Relaxed structures: Pm-3m MgPd(110) on Fm-3m Al(100)

8 cells of MgPd(110) on 14 of Al(100), with [001] along [01-3]; the film is strained by +1.4% and −2.2% in the plane and +0.4% along its normal. The learned potential PET-MAD placed the film on the substrate, for up to three pairs of terminations. DFT then relaxed up to 6 Å on each side of the interface, with the rest of the substrate held and the rest of the film rigid, and the same atoms of each slab alone.

The interface (84 Al, 48 Mg and 48 Pd atoms), relaxed in r2SCAN+rVV10:
180
Lattice="2.8127 5.6254 0 -16.8762 5.6254 0 0 0 38.4" pbc="T T F"
Al -1.409 1.403 7.447
Al -9.847 4.216 7.447
Al -7.034 4.216 7.447
Al -4.221 4.216 7.447
Al -1.409 4.216 7.447
Al 1.404 4.216 7.447
Al -15.472 7.028 7.447
Al -12.659 7.028 7.447
Al -9.847 7.028 7.447
Al -7.034 7.028 7.447
Al -4.221 7.028 7.447
Al -1.409 7.028 7.447
Al -12.659 9.841 7.447
Al -9.847 9.841 7.447
Al -5.628 2.811 9.477
Al -2.815 2.811 9.477
Al -0.003 2.811 9.477
Al -14.066 5.624 9.477
Al -11.253 5.624 9.477
Al -8.441 5.624 9.477
Al -5.628 5.624 9.477
Al -2.815 5.624 9.477
Al -0.003 5.624 9.477
Al 2.81 5.624 9.477
Al -14.066 8.436 9.477
Al -11.253 8.436 9.477
Al -8.441 8.436 9.477
Al -5.628 8.436 9.477
Al -4.219 1.406 11.491
Al -1.407 1.406 11.491
Al -12.657 4.219 11.491
Al -9.845 4.219 11.491
Al -7.032 4.219 11.491
Al -4.219 4.219 11.491
Al -1.407 4.219 11.491
Al 1.406 4.219 11.491
Al -15.47 7.032 11.491
Al -12.657 7.032 11.491
Al -9.845 7.032 11.491
Al -7.032 7.032 11.491
Al -4.219 7.032 11.491
Al -12.657 9.844 11.491
Al -5.628 2.814 13.474
Al -2.833 2.777 13.472
Al -0.034 2.776 13.462
Al -8.418 2.865 13.475
Al -14.052 5.612 13.457
Al -11.227 5.628 13.456
Al -2.795 5.633 13.471
Al -0.018 5.602 13.482
Al -8.41 5.657 13.464
Al -5.589 5.676 13.463
Al -14.09 8.416 13.463
Al -11.273 8.451 13.453
Al -8.445 8.466 13.451
Al -14.072 11.206 13.459
Al 1.353 4.112 15.439
Al -12.645 4.237 15.432
Al -6.966 4.348 15.44
Al -4.196 4.256 15.367
Al -15.493 6.951 15.395
Al -12.649 6.99 15.407
Al -9.858 7.117 15.405
Al -7.014 7.143 15.389
Al -1.433 1.252 15.464
Al -1.441 4.107 15.455
Al -9.806 4.313 15.468
Al -1.441 6.998 15.511
Al -4.182 7.167 15.536
Al -12.677 9.786 15.464
Al -2.676 2.568 17.429
Al -14.235 5.538 17.406
Al -8.568 5.866 17.359
Al -13.95 8.286 17.358
Al -8.219 8.607 17.437
Al 0.145 2.471 17.473
Al -8.162 3.172 17.528
Al -5.32 3.338 17.548
Al -0.288 5.26 17.524
Al 2.579 5.384 17.497
Al -3.047 5.541 17.452
Al -11.404 5.73 17.481
Al -5.822 6.096 17.517
Al -11.082 8.421 17.484
Pd 1.59 3.74 19.212
Pd -12.678 4.288 19.155
Pd -7.295 4.876 19.282
Pd 0.42 0.917 19.573
Pd -3.689 2.916 19.622
Pd -2.005 5.735 19.648
Pd -11.302 7.103 19.628
Pd -6.143 7.695 19.57
Mg -10.007 4.593 19.791
Mg -12.56 9.628 19.77
Mg -6.305 2.379 19.901
Mg -0.995 3.334 19.878
Mg -4.709 5.306 19.927
Mg 0.608 6.238 19.897
Mg -13.881 6.839 19.876
Mg -8.72 7.366 19.883
Mg 1.045 2.273 21.902
Mg -8.139 3.58 21.903
Mg 2.442 5.031 21.89
Mg -12 5.668 21.892
Mg -6.742 6.346 21.917
Mg -10.581 8.56 21.889
Mg -4.247 1.507 21.98
Pd -5.5 3.907 22.033
Mg -2.841 4.314 21.978
Pd -0.193 4.713 22.024
Pd -14.642 5.398 22.009
Pd -9.396 6.035 22.049
Pd -13.18 8.192 22.038
Pd -7.939 8.83 22.008
Pd -1.588 1.893 22.083
Pd -4.096 6.737 22.102
Pd 0.32 0.813 24.19
Mg -6.19 2.551 24.244
Pd -3.538 2.9 24.226
Mg -0.892 3.281 24.236
Pd 1.742 3.62 24.181
Pd -12.692 4.303 24.176
Mg -10.064 4.634 24.223
Pd -7.433 4.993 24.188
Mg -4.797 5.334 24.241
Pd -2.148 5.72 24.226
Mg 0.503 6.067 24.234
Mg -13.917 6.773 24.214
Pd -11.283 7.116 24.195
Mg -8.65 7.463 24.217
Pd -6.01 7.8 24.196
Mg -12.506 9.597 24.22
Mg -4.251 1.494 26.447
Pd -1.614 1.845 26.447
Mg 1.023 2.197 26.447
Mg -8.118 3.603 26.447
Pd -5.481 3.955 26.447
Mg -2.844 4.306 26.447
Pd -0.207 4.658 26.447
Mg 2.429 5.009 26.447
Pd -14.623 5.361 26.447
Mg -11.986 5.713 26.447
Pd -9.349 6.064 26.447
Mg -6.712 6.416 26.447
Pd -4.075 6.767 26.447
Pd -13.216 8.174 26.447
Mg -10.579 8.525 26.447
Pd -7.942 8.877 26.447
Mg -6.186 2.549 28.635
Mg -0.913 3.253 28.635
Mg -10.054 4.659 28.635
Mg -4.78 5.362 28.635
Mg 0.494 6.065 28.635
Mg -13.921 6.769 28.635
Mg -8.648 7.472 28.635
Mg -12.515 9.581 28.635
Pd 0.319 0.791 28.672
Pd -3.549 2.901 28.672
Pd 1.725 3.604 28.672
Pd -12.69 4.307 28.672
Pd -7.416 5.011 28.672
Pd -2.142 5.714 28.672
Pd -11.284 7.12 28.672
Pd -6.01 7.823 28.672
Pd -1.621 1.852 30.734
Pd -5.489 3.961 30.734
Pd -0.215 4.664 30.734
Pd -14.63 5.367 30.734
Pd -9.356 6.071 30.734
Pd -4.082 6.774 30.734
Pd -13.224 8.18 30.734
Pd -7.95 8.883 30.734
Mg -4.258 1.501 30.978
Mg 1.016 2.204 30.978
Mg -8.125 3.61 30.978
Mg -2.851 4.314 30.978
Mg 2.422 5.017 30.978
Mg -11.993 5.72 30.978
Mg -6.719 6.423 30.978
Mg -10.586 8.533 30.978

The strained slab of Pm-3m MgPd(110) alone (48 Mg and 48 Pd atoms), relaxed in r2SCAN+rVV10:
96
Lattice="2.8127 5.6254 0 -16.8762 5.6254 0 0 0 25.6" pbc="T T F"
Mg -6.186 2.555 7.094
Mg -0.912 3.258 7.094
Mg -10.054 4.665 7.093
Mg -4.78 5.368 7.094
Mg 0.494 6.071 7.094
Mg -13.921 6.774 7.093
Mg -8.647 7.478 7.093
Mg -12.515 9.587 7.094
Pd 0.318 0.797 7.391
Pd -3.549 2.906 7.391
Pd 1.725 3.61 7.391
Pd -12.69 4.313 7.391
Pd -7.417 5.016 7.391
Pd -2.143 5.719 7.391
Pd -11.284 7.126 7.391
Pd -6.01 7.829 7.391
Pd -1.612 1.85 9.428
Pd -5.48 3.959 9.428
Pd -0.206 4.662 9.428
Pd -14.621 5.366 9.428
Pd -9.348 6.069 9.428
Pd -4.074 6.772 9.428
Pd -13.215 8.178 9.428
Pd -7.941 8.882 9.428
Mg -4.249 1.498 9.487
Mg 1.025 2.201 9.487
Mg -8.117 3.608 9.487
Mg -2.843 4.311 9.487
Mg 2.431 5.014 9.487
Mg -11.984 5.717 9.487
Mg -6.71 6.42 9.487
Mg -10.578 8.53 9.487
Pd 0.323 0.794 11.697
Mg -6.182 2.552 11.663
Pd -3.545 2.904 11.697
Mg -0.908 3.255 11.663
Pd 1.729 3.607 11.697
Pd -12.686 4.31 11.697
Mg -10.049 4.662 11.663
Pd -7.412 5.013 11.697
Mg -4.776 5.365 11.663
Pd -2.139 5.716 11.697
Mg 0.498 6.068 11.663
Mg -13.917 6.771 11.663
Pd -11.28 7.123 11.697
Mg -8.643 7.474 11.663
Pd -6.006 7.826 11.697
Mg -12.511 9.584 11.663
Mg -4.247 1.496 13.906
Pd -1.61 1.848 13.906
Mg 1.027 2.2 13.906
Mg -8.114 3.606 13.906
Pd -5.477 3.958 13.906
Mg -2.841 4.309 13.906
Pd -0.204 4.661 13.906
Mg 2.433 5.012 13.906
Pd -14.619 5.364 13.906
Mg -11.982 5.715 13.906
Pd -9.345 6.067 13.906
Mg -6.708 6.419 13.906
Pd -4.071 6.77 13.906
Pd -13.212 8.177 13.906
Mg -10.575 8.528 13.906
Pd -7.939 8.88 13.906
Pd 0.323 0.794 16.13
Mg -6.183 2.552 16.094
Pd -3.545 2.904 16.13
Mg -0.909 3.256 16.094
Pd 1.729 3.607 16.13
Pd -12.686 4.31 16.13
Mg -10.05 4.662 16.094
Pd -7.412 5.013 16.13
Mg -4.776 5.365 16.094
Pd -2.139 5.717 16.13
Mg 0.498 6.068 16.094
Mg -13.918 6.771 16.094
Pd -11.28 7.123 16.13
Mg -8.644 7.475 16.094
Pd -6.006 7.826 16.13
Mg -12.511 9.584 16.094
Pd -1.617 1.855 18.192
Pd -5.485 3.964 18.192
Pd -0.211 4.667 18.192
Pd -14.626 5.37 18.192
Pd -9.352 6.074 18.192
Pd -4.079 6.777 18.192
Pd -13.22 8.183 18.192
Pd -7.946 8.886 18.192
Mg -4.254 1.504 18.436
Mg 1.02 2.207 18.436
Mg -8.121 3.613 18.436
Mg -2.848 4.316 18.436
Mg 2.426 5.02 18.436
Mg -11.989 5.723 18.436
Mg -6.715 6.426 18.436
Mg -10.582 8.535 18.436
